Relaxed structures from a DFT study of perovskite LaAlO3; (001) film at -2% biaxial strain

They can include metastable forms, forms that only their symmetry keeps from distorting, and reference structures, such as a clean host or a free molecule. Many lattices were held, and may come from another functional. Learned potentials proposed many of the starting structures, and made any amorphous part.

A crystal, started in the perovskite structure (LaAlO3), loosely relaxed in PBEsol while clamped as a (001) film:
{"group": "C2/m", "cell": {"a": 7.408, "b": 7.667, "c": 5.238, "beta": 135.0}, "sites": [["Al", "4e", 0.25, 0.25, 0], ["La", "4i", 0.2471, 0, 0.4971], ["O", "4g", 0, 0.2304, 0], ["O", "4h", 0, 0.2308, 0.5], ["O", "4i", 0.2135, 0.5, 0.9639]]}

A crystal, started in the perovskite structure (LaAlO3), relaxed in PBEsol while clamped as a (001) film:
{"group": "I4/mcm", "cell": {"a": 5.238, "c": 7.7}, "sites": [["Al", "4c", 0, 0, 0], ["La", "4b", 0, 0.5, 0.25], ["O", "4a", 0, 0, 0.25], ["O", "8h", 0.2167, 0.2833, 0.5]]}

A crystal, started in the perovskite structure (LaAlO3), relaxed in r2SCAN+rVV10 while clamped as a (001) film:
{"group": "I4/mcm", "cell": {"a": 5.24, "c": 7.7}, "sites": [["Al", "4c", 0, 0, 0], ["La", "4b", 0, 0.5, 0.25], ["O", "4a", 0, 0, 0.25], ["O", "8h", 0.2236, 0.2764, 0.5]]}

A crystal, started in the perovskite structure (LaAlO3), relaxed in LDA while clamped as a (001) film:
{"group": "I4/mcm", "cell": {"a": 5.195, "c": 7.638}, "sites": [["Al", "4c", 0, 0, 0], ["La", "4b", 0, 0.5, 0.25], ["O", "4a", 0, 0, 0.25], ["O", "8h", 0.219, 0.281, 0.5]]}

A crystal, started in the perovskite structure (LaAlO3), loosely relaxed in PBEsol while clamped as a (001) film:
{"group": "Fmmm", "cell": {"a": 7.408, "b": 7.408, "c": 7.665}, "sites": [["Al", "8d", 0.25, 0, 0.25], ["La", "8h", 0, 0.2488, 0.5], ["O", "8f", 0.25, 0.25, 0.25], ["O", "8g", 0.2249, 0, 0], ["O", "8i", 0, 0, 0.2761]]}
